Relaxed structures from a DFT study of one Ru atom on free-standing pristine monolayer 1H-WSe2, at 6% biaxial tension

They can include metastable forms and reference structures, such as a clean host or a free molecule. Learned potentials proposed many of the starting structures, and made any amorphous part.

A slab (RuSe54W27, net moment 2 μB), relaxed in r2SCAN+rVV10:
82
Lattice="15.7371 9.0858 0 -15.7371 9.0858 0 0 0 17" pbc="T T F"
Se -7.006 4.043 6.133
Se -3.515 4.049 6.132
Se -0.001 4.044 6.133
Se 3.514 4.047 6.132
Se 7.003 4.044 6.132
Se -12.236 7.063 6.132
Se -8.747 7.072 6.133
Se -5.252 7.07 6.13
Se -1.753 7.063 6.131
Se 1.75 7.061 6.133
Se 5.25 7.071 6.13
Se 8.744 7.071 6.132
Se 12.231 7.062 6.127
Se -10.476 10.107 6.132
Se -6.989 10.098 6.13
Se -3.498 10.089 6.13
Se -0.002 10.084 6.133
Se 3.496 10.089 6.13
Se 6.987 10.098 6.129
Se 10.474 10.106 6.133
Se -5.241 13.124 6.132
Se -1.748 13.105 6.134
Se 1.748 13.104 6.132
Se 5.24 13.123 6.131
Se -1.773 1.022 6.152
Se 1.771 1.023 6.155
Se -0.002 16.126 6.151
W -3.541 2.046 7.738
W -0.002 2.039 7.727
W 3.543 2.046 7.741
W -1.757 5.05 7.733
W 1.756 5.045 7.733
W -5.258 5.056 7.733
W 5.257 5.058 7.733
W 8.748 5.051 7.73
W -13.972 8.065 7.726
W -10.49 8.085 7.733
W -6.996 8.081 7.73
W -3.501 8.074 7.73
W -0.003 8.068 7.731
W 3.5 8.074 7.73
W 6.994 8.081 7.729
W 10.489 8.08 7.733
W 13.963 8.062 7.723
W -8.729 11.11 7.733
W -5.242 11.103 7.73
W -1.753 11.09 7.733
W 1.749 11.091 7.733
W 5.241 11.104 7.73
W 8.727 11.109 7.733
W -3.496 14.13 7.733
W 0.001 14.083 7.738
W 3.494 14.126 7.733
W 6.985 14.136 7.731
Se 1.757 1.014 9.317
Se -0.002 4.048 9.33
Se 7.005 4.045 9.331
Se -3.516 4.059 9.334
Se 3.515 4.059 9.335
Se -12.233 7.061 9.33
Se -8.744 7.071 9.328
Se -5.253 7.073 9.33
Se -1.754 7.066 9.33
Se 1.751 7.064 9.328
Se 5.251 7.074 9.33
Se 8.742 7.07 9.329
Se 12.229 7.061 9.333
Se -10.465 10.101 9.335
Se -6.986 10.097 9.33
Se -3.501 10.087 9.331
Se -0.002 10.082 9.331
Se 3.498 10.087 9.33
Se 6.985 10.097 9.331
Se 10.465 10.1 9.332
Se 13.978 10.097 9.317
Se -5.244 13.122 9.329
Se -1.758 13.1 9.332
Se 1.757 13.099 9.334
Se 5.242 13.121 9.33
Se 8.729 13.13 9.331
Se -0.004 16.144 9.317
Ru 0 0 10.873

A slab (RuSe54W27), relaxed in r2SCAN+rVV10:
82
Lattice="15.7371 9.0858 0 -15.7371 9.0858 0 0 0 17" pbc="T T F"
Se -6.975 4.029 6.33
Se -3.486 4.032 6.342
Se 3.528 4.033 6.341
Se -8.729 7.058 6.328
Se -5.229 7.054 6.33
Se -1.731 7.052 6.338
Se 1.772 7.054 6.338
Se 5.27 7.055 6.33
Se 8.769 7.058 6.329
Se -10.472 10.088 6.337
Se -6.973 10.082 6.321
Se -3.477 10.084 6.321
Se 0.02 10.076 6.329
Se 3.518 10.085 6.321
Se 7.013 10.083 6.321
Se 10.512 10.087 6.338
Se -8.721 13.115 6.33
Se -5.228 13.11 6.321
Se -1.727 13.107 6.329
Se 1.767 13.108 6.328
Se 5.268 13.111 6.32
Se -3.475 16.137 6.336
Se 0.019 16.127 6.339
Se 3.514 16.138 6.336
Se -1.701 1.011 6.424
Se 1.738 1.014 6.426
Se 0.021 3.996 6.424
W -5.232 5.04 7.941
W 5.274 5.041 7.941
W -10.472 8.064 7.936
W -6.976 8.068 7.926
W -3.482 8.075 7.929
W 0.021 8.064 7.938
W 3.523 8.076 7.929
W 7.017 8.068 7.927
W 10.512 8.064 7.937
W -8.71 11.092 7.928
W -5.226 11.092 7.922
W -1.73 11.089 7.926
W 1.771 11.089 7.926
W 5.266 11.093 7.922
W 8.751 11.092 7.928
W -6.971 14.122 7.926
W -3.484 14.11 7.927
W 0.02 14.111 7.939
W 3.524 14.11 7.927
W 7.011 14.122 7.926
W -3.515 2.039 7.957
W -1.775 5.053 7.957
W 1.818 5.054 7.957
W -12.181 11.127 7.956
W -1.72 17.096 7.955
W 1.759 17.098 7.955
W 0.017 2.009 8.066
Se -8.721 7.054 9.529
Se -5.233 7.066 9.532
Se -1.746 7.083 9.541
Se 1.787 7.085 9.541
Se 5.274 7.066 9.531
Se 8.761 7.053 9.529
Se -10.438 10.085 9.539
Se -6.967 10.084 9.528
Se -3.482 10.089 9.528
Se 0.02 10.086 9.53
Se 3.522 10.09 9.528
Se 7.007 10.084 9.528
Se 10.478 10.084 9.54
Se -8.709 13.112 9.531
Se -5.229 13.104 9.528
Se -1.735 13.099 9.531
Se 1.775 13.1 9.53
Se 5.269 13.105 9.527
Se 8.75 13.113 9.531
Se -3.493 16.109 9.54
Se 3.533 16.11 9.539
Se -3.503 4.041 9.563
Se 3.546 4.042 9.563
Se 0.021 4.194 9.633
Se -13.822 9.997 9.633
Se 13.863 9.996 9.632
Se 0.02 16.106 9.561
Ru 0.022 2.003 10.68

A slab (RuSe54W27, net moment 2 μB), relaxed in r2SCAN+rVV10:
82
Lattice="15.7371 9.0858 0 -15.7371 9.0858 0 0 0 17" pbc="T T F"
Se -12.014 6.936 6.641
Se -6.958 4.016 6.824
Se 6.993 4.04 6.81
Se 3.502 4.091 6.849
Se -5.229 7.037 6.808
Se -8.683 7.051 6.798
Se -1.752 7.071 6.823
Se 1.749 7.09 6.818
Se 5.251 7.096 6.795
Se 8.736 7.067 6.823
Se -10.49 10.131 6.828
Se -6.995 10.081 6.801
Se -3.521 10.075 6.795
Se -0.002 10.094 6.81
Se 3.508 10.102 6.802
Se 7.027 10.095 6.809
Se -5.266 13.112 6.818
Se -1.792 13.092 6.849
Se 1.718 13.104 6.828
Se 5.289 13.079 6.798
Se -3.473 3.999 6.872
Se -0.001 4.069 6.882
Se 12.212 7.052 6.881
Se 10.537 10.093 6.872
Se 1.776 1.105 6.997
Se -0.069 16.08 6.996
Se -1.673 0.965 7.064
W -13.769 7.949 8.251
W -8.712 5.029 8.404
W -5.231 5.041 8.437
W 8.724 5.038 8.416
W 5.271 5.103 8.412
W -10.437 8.067 8.38
W -6.965 8.063 8.407
W -3.51 8.074 8.41
W -0.002 8.096 8.417
W 3.507 8.1 8.407
W 6.989 8.088 8.41
W -8.728 11.101 8.413
W -5.262 11.083 8.407
W -1.785 11.054 8.412
W 1.759 11.094 8.413
W 5.271 11.085 8.407
W 8.755 11.095 8.437
W 3.532 14.09 8.38
W -3.493 2.016 8.52
W 3.577 2.13 8.5
W -1.756 5.088 8.457
W 1.743 5.118 8.455
W 10.452 8.061 8.457
W -0.058 14.008 8.5
W -3.561 14.102 8.455
W 0.034 2.226 8.662
W -1.912 17.028 8.662
Ru -15.122 8.73 9.792
Se -6.988 4.034 10.028
Se 6.993 4.038 10.015
Se -12.159 7.02 9.95
Se -8.709 7.055 9.997
Se -5.24 7.064 10.024
Se -1.763 7.121 10.028
Se 1.76 7.137 10.03
Se 5.253 7.107 10.016
Se 8.688 7.051 10.028
Se -10.44 10.081 10.025
Se -6.991 10.077 10.012
Se -3.529 10.067 10.016
Se -0.002 10.096 10.015
Se 3.514 10.101 10.013
Se 7 10.091 10.024
Se -5.302 13.078 10.029
Se 1.786 13.086 10.025
Se 5.273 13.1 9.997
Se -3.505 4.068 10.072
Se 3.561 4.186 10.051
Se -0.028 4.268 10.139
Se 12.026 6.974 10.139
Se 10.461 10.086 10.072
Se -1.846 12.993 10.051
Se -1.784 1.029 10.193
Se 1.851 1.617 10.359
Se -0.476 15.759 10.358

A slab (RuSe54W27), relaxed in r2SCAN+rVV10:
82
Lattice="15.7371 9.0858 0 -15.7371 9.0858 0 0 0 17" pbc="T T F"
Se 0 4.288 6.808
Se -12.028 6.944 6.804
Se 12.023 6.941 6.808
Se -1.782 1.028 6.932
Se 1.78 1.035 6.935
Se -6.956 4.015 6.899
Se 6.955 4.015 6.9
Se -3.478 4.066 6.905
Se 3.483 4.067 6.9
Se -8.669 7.033 6.894
Se 8.663 7.03 6.892
Se -5.222 7.071 6.892
Se 1.756 7.149 6.894
Se 5.219 7.071 6.893
Se -1.757 7.153 6.892
Se -10.477 10.07 6.902
Se -7.003 10.072 6.891
Se -3.514 10.115 6.892
Se 0 10.14 6.9
Se 3.512 10.114 6.891
Se 7.002 10.072 6.892
Se 10.475 10.064 6.905
Se -5.314 13.076 6.894
Se -1.781 13.122 6.9
Se 1.777 13.123 6.902
Se 5.312 13.076 6.895
Se -0.007 16.111 6.935
W -3.541 2.044 8.5
W 3.547 2.052 8.5
W -0.007 2.477 8.5
W -8.69 5.017 8.5
W 8.687 5.018 8.5
W -5.22 5.061 8.5
W 1.729 5.146 8.5
W 5.218 5.06 8.5
W -1.722 5.155 8.5
W -13.59 7.846 8.5
W 13.587 7.852 8.5
W -10.419 8.01 8.5
W 10.411 7.998 8.5
W -6.958 8.064 8.5
W -3.504 8.115 8.5
W -0.003 8.139 8.5
W 3.502 8.116 8.5
W 6.957 8.062 8.5
Ru -15.734 9.083 8.5
W -8.744 11.075 8.5
W -5.278 11.08 8.5
W -1.774 11.122 8.5
W 1.773 11.12 8.5
W 5.274 11.079 8.5
W 8.744 11.076 8.5
W -3.593 14.101 8.5
W -0.004 14.073 8.5
W 3.591 14.103 8.5
Se -1.782 1.028 10.068
Se 1.78 1.035 10.065
Se -6.956 4.015 10.101
Se 6.955 4.015 10.1
Se -3.479 4.066 10.095
Se 3.483 4.066 10.101
Se -8.669 7.033 10.105
Se 8.663 7.03 10.109
Se -5.222 7.071 10.108
Se 1.756 7.149 10.106
Se 5.219 7.071 10.108
Se -1.757 7.153 10.109
Se -10.477 10.07 10.098
Se -7.003 10.072 10.109
Se -3.515 10.115 10.108
Se 0 10.14 10.101
Se 3.512 10.114 10.109
Se 7.002 10.072 10.108
Se 10.475 10.064 10.095
Se -5.314 13.076 10.106
Se -1.781 13.122 10.101
Se 1.777 13.123 10.099
Se 5.312 13.076 10.106
Se -0.007 16.111 10.065
Se 0 4.288 10.192
Se -12.028 6.944 10.196
Se 12.023 6.941 10.193
